Relaxed structures from a DFT study of a Si dangling bond (backed by two Si and one O) near the interface of SiO2 on Si(001)

They can include metastable forms and reference structures, such as a clean host or a free molecule. Learned potentials proposed many of the starting structures, and made any amorphous part.

A reaction's end (H6O86Si166, charge -1, net moment 1 μB), relaxed in r2SCAN:
258
Lattice="12.1738 0 0 0 12.1738 0 -0.3008 0.1299 29.8115" pbc="T T T"
O 5.972 6.071 0.089
Si 9.356 11.252 0.109
O 3.806 1.391 0.195
Si 2.457 8.95 0.403
Si 2.257 0.926 0.539
O 10.414 10.09 0.47
Si 4.484 5.556 0.637
Si 11.726 7.679 0.626
Si 7.112 10.571 0.627
Si 5.283 1.922 0.693
Si 11.905 3.907 0.726
Si 7.457 6.617 0.672
Si 9.556 3.287 0.884
O 9.881 0.313 0.997
Si 2.319 10.983 1.676
Si 3.516 7.342 1.821
Si 6.109 0.083 1.922
Si 1.115 2.436 1.947
Si 7.199 8.592 1.927
Si 10.906 9.432 1.918
Si 8.412 4.966 2.032
Si 12.101 5.868 1.973
Si 4.819 3.738 2.064
Si 9.659 1.399 2.21
Si 4.169 11.561 3.143
Si 5.323 8.01 3.237
Si 0.511 10.418 3.158
Si 2.918 3.14 3.311
Si 1.76 6.642 3.252
Si 9.037 9.094 3.324
Si 7.805 0.691 3.428
Si 11.578 1.785 3.444
Si 6.64 4.287 3.407
Si 10.248 5.554 3.381
Si 1.121 8.55 4.538
Si 3.543 1.22 4.561
Si 5.99 6.182 4.642
Si 4.749 9.804 4.628
Si 10.877 3.679 4.691
Si 2.362 4.918 4.718
Si 8.438 10.962 4.666
Si 12.122 12.111 4.718
Si 7.204 2.483 4.786
Si 9.65 7.343 4.754
Si 1.777 0.61 6.016
Si 5.332 1.832 6.02
Si 0.521 4.305 6.048
Si 4.198 5.53 6.037
Si 11.519 7.972 6.017
Si 2.927 9.155 5.972
Si 6.592 10.367 6.011
Si 10.258 11.556 6.045
Si 9.063 3.073 6.077
Si 7.8 6.734 6.059
Si 9.666 1.228 7.397
Si 1.142 2.454 7.369
Si 4.774 3.677 7.375
Si 8.428 4.903 7.412
Si -0.075 6.137 7.389
Si 3.564 7.354 7.375
Si 7.204 8.56 7.405
Si 10.876 9.755 7.418
Si 2.355 10.966 7.376
Si 5.987 12.194 7.377
Si 7.821 0.635 8.737
Si 11.491 1.856 8.745
Si 2.956 3.077 8.739
Si 10.269 5.52 8.749
Si 1.749 6.726 8.747
Si 4.17 11.573 8.744
Si 6.597 4.269 8.754
Si 5.388 7.935 8.762
Si 9.039 9.143 8.773
Si 0.529 10.393 8.757
Si -0.076 0.052 10.121
Si 3.562 1.245 10.095
Si 7.229 2.458 10.116
Si 10.895 3.692 10.108
Si 2.368 4.898 10.114
Si 5.984 6.089 10.132
Si 9.634 7.303 10.137
Si 1.119 8.548 10.095
Si 4.785 9.763 10.113
Si 8.434 10.995 10.106
Si 2.952 9.132 11.44
Si 1.748 0.659 11.483
Si 5.391 1.842 11.452
Si 9.058 3.102 11.466
Si 0.563 4.272 11.475
Si 4.168 5.491 11.521
Si 7.81 6.672 11.508
Si 11.475 7.924 11.461
Si 6.607 10.391 11.465
Si 10.259 11.622 11.462
Si 9.677 1.297 12.822
Si -0.037 6.099 12.814
Si 7.178 8.539 12.788
Si 10.83 9.763 12.779
Si 2.346 10.959 12.763
Si 5.997 12.219 12.834
Si 1.186 2.479 12.898
Si 4.803 3.635 12.852
Si 8.443 4.862 12.922
Si 3.53 7.342 12.856
Si 8.974 9.19 14.126
Si 0.518 10.32 14.085
Si 4.143 11.549 14.138
Si 7.828 0.75 14.17
Si 11.489 1.905 14.22
Si 10.353 5.51 14.194
Si 5.367 7.975 14.174
Si 3.048 3.008 14.295
Si 6.573 4.223 14.285
Si 1.736 6.688 14.255
H 10.358 11.409 15.226
Si 9.717 7.401 15.443
Si 8.382 11.071 15.445
Si -0.113 12.148 15.418
Si 5.976 6.162 15.499
Si 3.582 1.096 15.634
Si 10.919 3.712 15.645
Si 2.502 4.887 15.611
Si 1.055 8.542 15.557
Si 4.774 9.782 15.562
Si 7.15 2.393 15.758
Si 7.942 6.587 16.662
Si 1.764 0.098 16.825
Si 2.826 9.355 16.827
Si 6.44 10.932 16.788
Si 8.888 3.552 16.898
Si 0.676 4.326 16.931
Si 11.248 8.484 16.875
Si 10.251 11.531 16.873
Si 5.535 1.048 17.006
Si 4.305 5.572 17.025
O 8.29 5.064 17.158
O 10.738 9.988 17.227
O 2.308 10.816 17.349
O 0.392 5.785 17.605
H 4.798 4.359 17.748
O 7.839 7.62 17.927
O 1.26 0.767 18.223
O 1.032 3.362 18.209
O 3.061 8.428 18.178
O 6.884 10.163 18.189
O 9.241 3.111 18.442
O 11.345 7.868 18.392
Si 4.137 7.302 18.658
Si 11.706 6.367 18.837
Si 7.022 8.677 18.823
O 10.365 5.495 19.005
O 5.529 8.08 18.985
Si 1.578 2.103 19.055
Si 4.603 1.359 19.2
O 3.189 2.2 19.254
Si 9.67 4.167 19.601
O 4.33 12.033 19.811
O 3.703 6.721 20.141
O 5.61 2.153 20.199
O 0.42 6.352 20.17
O 7.828 8.815 20.217
O 8.396 4.647 20.446
O 0.784 1.991 20.466
O 10.763 3.443 20.513
H 2.129 11.018 20.579
O 6.058 5.724 20.799
Si 3.458 11.4 21.047
O 10.582 0.889 21.133
O 7.99 1.48 21.073
H 2.399 7.977 21.1
O 8.715 11.154 21.122
Si 11.531 2.213 21.189
Si 4.694 6.364 21.392
Si 6.543 2.04 21.512
Si 7.261 4.933 21.53
Si 8.115 9.708 21.533
Si 9.102 0.452 21.642
Si 0.534 6.946 21.662
O 4.198 10.106 21.678
O 1.722 8.032 21.783
O 6.723 3.526 22.131
O 11.315 7.659 22.053
O 3.337 0.357 22.206
O 5.062 7.709 22.2
O 3.992 5.252 22.328
O 6.715 9.839 22.32
O 9.188 9.044 22.524
O 5.856 1.08 22.636
O 0.762 5.673 22.637
Si 5.229 9.269 22.586
O 11.765 2.652 22.73
O 7.765 5.854 22.767
Si 4.329 1.141 23.206
O 3.891 2.69 23.167
O 9.953 4.575 23.201
Si 10.386 8.243 23.223
O 9.018 0.541 23.259
Si 3.864 4.237 23.582
Si 10.985 3.515 23.855
Si 8.943 5.658 23.86
O 9.736 7.041 24.104
Si 1.061 5.309 24.174
O 11.284 9.156 24.223
O 4.972 9.438 24.186
O 2.44 4.499 24.286
O 11.289 0.243 24.454
Si 9.836 0.936 24.586
O 4.24 0.456 24.678
O -0.109 4.332 24.739
O 5.032 4.513 24.677
O 10.081 2.525 24.753
O 1.129 6.673 25.021
O 1.689 11.996 24.956
O 4.796 7.055 25.117
O 8.373 5.117 25.262
Si 5.426 8.509 25.441
O 7.053 8.495 25.588
Si 0.213 12.165 25.601
Si 11.17 9.384 25.833
Si 3.079 12.278 25.755
O 9.052 0.437 25.884
Si 4.933 5.626 25.852
O 9.577 9.43 26.088
O -0.254 10.759 26.296
Si 1.11 7.38 26.473
O 2.254 8.525 26.49
O 0.308 1.327 26.555
O 11.856 8.141 26.631
Si 8.061 9.263 26.611
O 2.902 1.397 26.723
Si 7.735 5.077 26.74
O 6.268 5.753 26.742
O 3.305 11.005 26.719
O 3.659 5.264 26.755
O 7.441 10.75 26.802
O 4.811 8.973 26.869
O 7.437 3.554 27.172
Si 8.265 12.092 27.176
Si 3.317 9.479 27.25
Si 1.551 1.931 27.454
O 1.745 3.553 27.603
O 1.371 6.21 27.582
O 7.258 1.037 27.738
Si 2.467 5.012 27.808
O 8.721 5.875 27.751
O 8.156 8.466 28.009
O 9.312 11.725 28.349
Si 7.271 2.516 28.394
Si 8.73 7.151 28.79
O 3.013 9.382 28.836
O 1.263 1.212 28.875
H -0.168 4.273 29.127
O 5.877 2.608 29.227
H 6.03 10.49 29.189
O 8.55 2.798 29.331
O 3.155 5.161 29.265
O 10.263 7.427 29.306
O 0.663 8.457 29.795

A reaction's end (H6O86Si166, charge -1, net moment 1 μB), relaxed in r2SCAN:
258
Lattice="12.1738 0 0 0 12.1738 0 -0.3008 0.1299 29.8115" pbc="T T T"
O 5.983 6.071 0.09
Si 9.369 11.251 0.11
O 3.819 1.391 0.195
Si 2.468 8.95 0.403
Si 2.27 0.926 0.537
O 10.429 10.091 0.473
Si 4.495 5.556 0.636
Si 11.737 7.679 0.626
Si 7.125 10.569 0.627
Si 5.295 1.923 0.693
Si 11.919 3.908 0.726
Si 7.468 6.618 0.671
Si 9.57 3.287 0.885
O 9.892 0.314 0.996
Si 2.332 10.984 1.675
Si 3.529 7.343 1.821
Si 6.123 0.083 1.921
Si 1.128 2.435 1.946
Si 7.213 8.591 1.927
Si 10.919 9.432 1.92
Si 8.425 4.966 2.031
Si 12.113 5.869 1.974
Si 4.832 3.738 2.064
Si 9.671 1.398 2.21
Si 4.183 11.561 3.142
Si 5.336 8.01 3.237
Si 0.525 10.418 3.159
Si 2.931 3.14 3.31
Si 1.774 6.642 3.252
Si 9.05 9.094 3.326
Si 7.817 0.69 3.428
Si 11.591 1.785 3.443
Si 6.654 4.285 3.405
Si 10.261 5.555 3.381
Si 1.137 8.551 4.537
Si 3.558 1.221 4.56
Si 6.006 6.18 4.639
Si 4.764 9.805 4.627
Si 10.89 3.679 4.691
Si 2.376 4.919 4.716
Si 8.452 10.962 4.666
Si -0.037 12.112 4.717
Si 7.216 2.482 4.785
Si 9.663 7.343 4.755
Si 1.792 0.611 6.014
Si 5.344 1.833 6.021
Si 0.536 4.307 6.046
Si 4.215 5.528 6.033
Si 11.535 7.975 6.012
Si 2.943 9.155 5.971
Si 6.605 10.369 6.012
Si 10.272 11.557 6.044
Si 9.075 3.073 6.076
Si 7.812 6.734 6.06
Si 9.679 1.229 7.395
Si 1.158 2.455 7.368
Si 4.786 3.677 7.378
Si 8.439 4.902 7.413
Si -0.059 6.141 7.383
Si 3.584 7.352 7.371
Si 7.215 8.56 7.406
Si 10.89 9.756 7.417
Si 2.371 10.967 7.375
Si 5.997 12.195 7.378
Si 7.833 0.638 8.735
Si 11.506 1.859 8.739
Si 2.971 3.074 8.744
Si 10.284 5.528 8.739
Si 1.771 6.722 8.739
Si 4.182 11.572 8.747
Si 6.606 4.272 8.758
Si 5.4 7.937 8.766
Si 9.052 9.146 8.77
Si 0.544 10.394 8.754
Si -0.063 0.055 10.114
Si 3.574 1.239 10.102
Si 7.239 2.459 10.118
Si 10.913 3.702 10.093
Si 2.379 4.898 10.115
Si 5.996 6.093 10.139
Si 9.645 7.304 10.132
Si 1.147 8.543 10.081
Si 4.793 9.765 10.12
Si 8.448 10.997 10.102
Si 9.076 3.124 11.446
Si 11.505 7.913 11.431
Si 1.754 0.658 11.489
Si 5.405 1.833 11.461
Si 0.573 4.271 11.476
Si 4.178 5.493 11.525
Si 7.823 6.683 11.516
Si 2.957 9.141 11.451
Si 6.62 10.395 11.462
Si 10.271 11.63 11.453
Si 10.878 9.756 12.734
Si 9.709 1.331 12.796
Si 4.811 3.631 12.85
Si -0.031 6.098 12.809
Si 7.2 8.557 12.795
Si 2.329 10.959 12.784
Si 6.014 12.205 12.846
Si 1.181 2.476 12.903
Si 8.456 4.869 12.923
Si 3.534 7.345 12.861
Si 7.868 0.769 14.135
Si 9.046 9.18 14.083
Si 0.488 10.343 14.117
Si 4.142 11.553 14.141
Si 11.502 1.881 14.236
Si 10.362 5.518 14.203
Si 5.384 7.967 14.172
Si 3.05 3.007 14.287
Si 6.582 4.212 14.28
Si 1.732 6.693 14.259
Si 8.86 11.19 15.272
Si 5.971 6.147 15.496
Si 9.723 7.409 15.458
Si 11.954 12.117 15.479
Si 3.545 1.092 15.634
Si 10.919 3.705 15.636
Si 2.495 4.881 15.604
Si 0.994 8.531 15.559
Si 4.669 9.739 15.552
Si 7.172 2.378 15.755
H 7.318 10.892 15.886
Si 7.934 6.591 16.648
Si 1.713 0.085 16.803
Si 2.746 9.327 16.831
Si 8.894 3.555 16.9
Si 0.67 4.315 16.926
Si 11.222 8.496 16.925
Si 6.137 10.943 16.911
Si 5.486 1.105 17.011
Si 4.294 5.567 17.019
O 8.297 5.071 17.147
Si 10.264 11.579 17.088
O 10.738 9.98 17.328
O 2.275 10.806 17.339
O 0.4 5.774 17.604
H 4.789 4.357 17.746
O 7.811 7.635 17.905
O 1.286 0.759 18.227
O 1.021 3.35 18.202
O 3.025 8.411 18.183
O 6.837 10.175 18.18
O 9.222 3.113 18.446
O 11.351 7.842 18.423
Si 4.114 7.295 18.654
Si 11.717 6.341 18.845
Si 6.996 8.68 18.812
O 10.373 5.473 19.009
O 5.502 8.088 18.976
Si 1.57 2.098 19.056
Si 4.588 1.386 19.217
O 3.178 2.224 19.282
Si 9.663 4.156 19.608
O 4.329 12.048 19.807
O 3.697 6.706 20.137
O 5.612 2.164 20.209
O 0.434 6.313 20.178
O 7.81 8.829 20.197
O 8.392 4.654 20.449
O 0.776 1.985 20.466
O 10.743 3.423 20.524
H 2.136 11.012 20.578
O 6.055 5.725 20.806
Si 3.463 11.403 21.044
O 7.996 1.488 21.08
H 2.397 7.967 21.089
O 8.696 11.155 21.126
O 10.586 0.873 21.157
Si 11.527 2.201 21.196
Si 4.685 6.357 21.393
Si 6.549 2.045 21.52
Si 7.259 4.936 21.536
Si 8.115 9.702 21.525
Si 9.099 0.448 21.646
Si 0.544 6.923 21.663
O 4.218 10.114 21.669
O 1.725 8.018 21.778
O 6.726 3.529 22.142
O 11.325 7.631 22.055
O 3.342 0.356 22.205
O 5.043 7.706 22.198
O 3.987 5.246 22.334
O 6.725 9.811 22.332
O 9.205 9.03 22.49
O 5.861 1.078 22.637
O 0.779 5.656 22.644
Si 5.229 9.264 22.586
O 11.772 2.655 22.733
O 7.766 5.858 22.771
Si 4.335 1.137 23.207
O 3.897 2.686 23.172
O 9.96 4.583 23.202
Si 10.394 8.236 23.212
O 9.009 0.532 23.266
Si 3.867 4.231 23.589
Si 10.987 3.516 23.855
Si 8.947 5.661 23.861
O 9.733 7.048 24.105
Si 1.068 5.298 24.183
O 11.286 9.155 24.211
O 4.968 9.435 24.185
O 2.446 4.487 24.302
O 11.291 0.248 24.452
Si 9.836 0.936 24.585
O 4.246 0.449 24.678
O 10.075 2.526 24.747
O -0.107 4.327 24.747
O 5.038 4.512 24.68
O 1.139 6.666 25.024
O 1.693 11.999 24.952
O 4.804 7.054 25.119
O 8.38 5.117 25.263
Si 5.429 8.51 25.439
O 7.056 8.498 25.586
Si 0.216 12.167 25.596
Si 11.175 9.383 25.822
Si 3.083 12.278 25.753
O 9.061 0.439 25.889
Si 4.941 5.625 25.855
O 9.582 9.431 26.079
O -0.249 10.757 26.286
Si 1.115 7.378 26.473
O 2.259 8.524 26.492
O 0.313 1.325 26.556
O 11.86 8.14 26.622
Si 8.068 9.263 26.607
O 2.908 1.398 26.719
Si 7.743 5.075 26.741
O 6.275 5.751 26.746
O 3.304 11.005 26.719
O 3.667 5.266 26.759
O 7.449 10.75 26.805
O 4.816 8.976 26.868
O 7.448 3.552 27.172
Si 3.321 9.48 27.25
Si 8.275 12.091 27.179
Si 1.558 1.932 27.452
O 1.752 3.553 27.603
O 1.376 6.211 27.585
O 7.269 1.035 27.746
Si 2.473 5.013 27.81
O 8.731 5.872 27.753
O 8.168 8.463 28.004
Si 7.283 2.515 28.396
O 9.324 11.721 28.351
Si 8.74 7.151 28.788
O 3.022 9.382 28.836
O 1.274 1.211 28.875
H -0.155 4.273 29.127
O 5.89 2.611 29.23
H 6.044 10.487 29.189
O 8.563 2.799 29.332
O 3.162 5.161 29.268
O 10.273 7.427 29.307
O 0.675 8.457 29.797

A reaction's end (H6O86Si166, charge -1, net moment 1 μB), relaxed in r2SCAN:
258
Lattice="12.1738 0 0 0 12.1738 0 -0.3008 0.1299 29.8115" pbc="T T T"
O 5.974 6.074 0.088
Si 9.357 11.253 0.111
O 3.808 1.393 0.195
Si 2.462 8.95 0.401
Si 2.259 0.927 0.537
O 10.414 10.09 0.471
Si 4.487 5.558 0.638
Si 11.731 7.681 0.625
Si 7.112 10.572 0.624
Si 5.285 1.923 0.691
Si 11.905 3.908 0.724
Si 7.46 6.621 0.67
Si 9.556 3.287 0.883
O 9.882 0.312 1.001
Si 2.32 10.984 1.673
Si 3.517 7.343 1.821
Si 6.109 0.084 1.92
Si 1.115 2.437 1.944
Si 7.199 8.594 1.925
Si 10.908 9.432 1.919
Si 8.412 4.967 2.029
Si 12.101 5.87 1.971
Si 4.821 3.739 2.063
Si 9.658 1.401 2.211
Si 4.168 11.562 3.14
Si 1.758 6.644 3.25
Si 5.323 8.012 3.236
Si 0.511 10.42 3.156
Si 2.917 3.142 3.307
Si 9.037 9.095 3.324
Si 7.803 0.692 3.427
Si 11.577 1.788 3.443
Si 6.64 4.288 3.405
Si 10.247 5.557 3.378
Si 1.12 8.552 4.536
Si 3.54 1.222 4.557
Si 5.988 6.182 4.639
Si 4.746 9.806 4.627
Si 10.874 3.682 4.689
Si 2.358 4.92 4.714
Si 8.436 10.963 4.664
Si 12.121 12.113 4.715
Si 7.2 2.483 4.784
Si 9.646 7.345 4.753
Si 1.774 0.611 6.014
Si 5.326 1.835 6.018
Si 0.519 4.309 6.046
Si 4.192 5.533 6.032
Si 11.517 7.974 6.013
Si 2.925 9.156 5.971
Si 6.587 10.368 6.009
Si 10.256 11.559 6.042
Si 9.059 3.075 6.073
Si 7.795 6.736 6.057
Si 9.661 1.23 7.394
Si 1.137 2.456 7.366
Si 4.762 3.68 7.369
Si 8.421 4.903 7.408
Si 12.097 6.141 7.387
Si 3.56 7.355 7.374
Si 7.194 8.56 7.405
Si 10.872 9.757 7.415
Si 2.352 10.967 7.375
Si 5.978 12.195 7.373
Si 7.813 0.638 8.729
Si 11.486 1.857 8.742
Si 2.948 3.079 8.738
Si 6.582 4.278 8.744
Si 10.264 5.521 8.74
Si 1.747 6.727 8.749
Si 4.164 11.573 8.745
Si 5.377 7.939 8.767
Si 9.034 9.143 8.765
Si 0.524 10.394 8.755
Si -0.085 0.051 10.116
Si 3.553 1.245 10.094
Si 7.207 2.465 10.098
Si 10.891 3.695 10.101
Si 2.36 4.897 10.116
Si 5.977 6.093 10.135
Si 9.626 7.301 10.124
Si 1.118 8.55 10.096
Si 4.773 9.767 10.123
Si 8.426 10.994 10.096
Si 5.381 1.841 11.45
Si 9.033 3.121 11.432
Si 11.469 7.915 11.445
Si 1.738 0.658 11.482
Si 0.558 4.267 11.481
Si 4.157 5.495 11.524
Si 7.807 6.68 11.506
Si 2.937 9.145 11.459
Si 6.604 10.391 11.463
Si 10.247 11.621 11.451
Si 9.629 1.313 12.775
Si 4.799 3.634 12.85
Si -0.041 6.098 12.813
Si 7.191 8.549 12.793
Si 10.809 9.746 12.758
Si 2.312 10.971 12.79
Si 5.995 12.218 12.829
Si 1.168 2.463 12.905
Si 8.441 4.869 12.913
Si 3.522 7.347 12.861
Si 8.981 9.213 14.14
Si 0.467 10.313 14.093
Si 4.147 11.53 14.135
Si 7.83 0.731 14.166
Si 11.427 1.912 14.175
Si 10.348 5.517 14.196
Si 5.374 7.974 14.163
Si 3.04 3.01 14.296
Si 6.576 4.223 14.276
Si 1.726 6.696 14.261
Si 11.574 12.038 15.273
Si 9.726 7.415 15.447
Si 5.987 6.162 15.489
Si 8.478 11.106 15.472
Si 3.713 1.119 15.626
Si 10.918 3.708 15.634
Si 2.508 4.891 15.613
Si 1.03 8.546 15.575
Si 4.802 9.775 15.561
Si 7.184 2.398 15.74
H 0.879 0.238 15.964
Si 7.954 6.585 16.655
Si 2.854 9.304 16.803
Si 6.502 10.923 16.759
Si 2.059 0.12 16.945
Si 8.904 3.551 16.895
Si 0.682 4.307 16.919
Si 11.232 8.493 16.92
Si 5.62 1.052 17.028
Si 4.328 5.55 17.018
O 8.3 5.061 17.146
Si 10.193 11.554 17.084
O 10.709 9.967 17.31
O 2.349 10.769 17.36
O 0.4 5.755 17.611
H 4.827 4.325 17.715
O 7.849 7.601 17.932
O 1.039 3.322 18.184
O 3.076 8.377 18.154
O 6.899 10.146 18.171
O 1.391 0.745 18.27
O 9.233 3.105 18.441
O 11.365 7.839 18.418
Si 4.163 7.271 18.655
Si 11.717 6.336 18.846
Si 7.035 8.668 18.817
O 10.37 5.474 19.007
O 5.541 8.069 18.984
Si 1.627 2.123 19.079
Si 4.643 1.394 19.211
O 3.237 2.26 19.273
Si 9.675 4.148 19.603
O 4.331 12.066 19.799
O 3.723 6.698 20.139
O 5.652 2.164 20.22
O 0.432 6.303 20.18
O 7.836 8.812 20.214
O 0.814 1.997 20.473
O 10.774 3.418 20.504
O 8.411 4.633 20.46
H 2.158 11.014 20.586
O 6.075 5.711 20.814
Si 3.486 11.409 21.045
O 8.027 1.486 21.089
H 2.423 7.93 21.076
O 8.727 11.15 21.121
O 10.617 0.872 21.156
Si 11.553 2.205 21.194
Si 4.71 6.355 21.398
Si 6.581 2.042 21.536
Si 7.281 4.929 21.547
Si 8.139 9.7 21.529
Si 9.13 0.441 21.646
Si 0.559 6.918 21.662
O 4.249 10.121 21.658
O 1.747 8.008 21.757
O 11.347 7.636 22.064
O 3.366 0.357 22.21
O 6.753 3.524 22.164
O 5.07 7.709 22.194
O 4.006 5.251 22.342
O 6.75 9.818 22.338
O 9.226 9.034 22.503
O 5.885 1.075 22.648
O 0.796 5.652 22.643
Si 5.253 9.268 22.582
O 11.79 2.661 22.729
O 7.787 5.861 22.774
Si 4.357 1.138 23.214
O 3.918 2.687 23.174
O 9.976 4.583 23.205
Si 10.414 8.237 23.22
O 9.034 0.52 23.264
Si 3.884 4.232 23.594
Si 11.003 3.516 23.856
Si 8.965 5.662 23.867
O 9.755 7.047 24.112
Si 1.083 5.297 24.183
O 11.304 9.158 24.219
O 4.979 9.438 24.179
O 2.461 4.486 24.304
O 11.308 0.243 24.451
Si 9.853 0.931 24.585
O 4.26 0.453 24.686
O 10.092 2.522 24.743
O -0.092 4.325 24.748
O 5.051 4.512 24.688
O 1.147 6.668 25.021
O 1.708 11.996 24.957
O 4.808 7.056 25.115
O 8.393 5.118 25.267
Si 5.436 8.512 25.435
O 7.064 8.499 25.58
Si 0.23 12.165 25.599
Si 11.185 9.386 25.829
Si 3.095 12.279 25.759
O 9.075 0.439 25.889
Si 4.949 5.631 25.857
O 9.591 9.432 26.082
O -0.239 10.759 26.295
O 0.322 1.329 26.55
Si 1.123 7.38 26.471
O 2.266 8.526 26.487
O 11.869 8.141 26.627
Si 8.073 9.265 26.603
O 2.916 1.399 26.725
Si 7.748 5.079 26.742
O 6.285 5.764 26.744
O 3.317 11.007 26.726
O 3.676 5.271 26.763
O 7.455 10.752 26.796
O 4.823 8.975 26.865
O 7.44 3.557 27.171
Si 8.276 12.094 27.174
Si 3.328 9.479 27.25
Si 1.562 1.934 27.452
O 1.756 3.556 27.599
O 1.382 6.212 27.582
O 7.264 1.038 27.731
Si 2.478 5.014 27.808
O 8.734 5.87 27.758
O 8.165 8.464 28
Si 7.274 2.515 28.39
O 9.317 11.727 28.353
Si 8.736 7.154 28.788
O 3.022 9.377 28.835
O 1.267 1.216 28.873
H -0.168 4.272 29.124
O 5.88 2.605 29.223
H 6.033 10.491 29.185
O 8.552 2.795 29.33
O 3.158 5.16 29.269
O 10.267 7.432 29.305
O 0.668 8.458 29.794
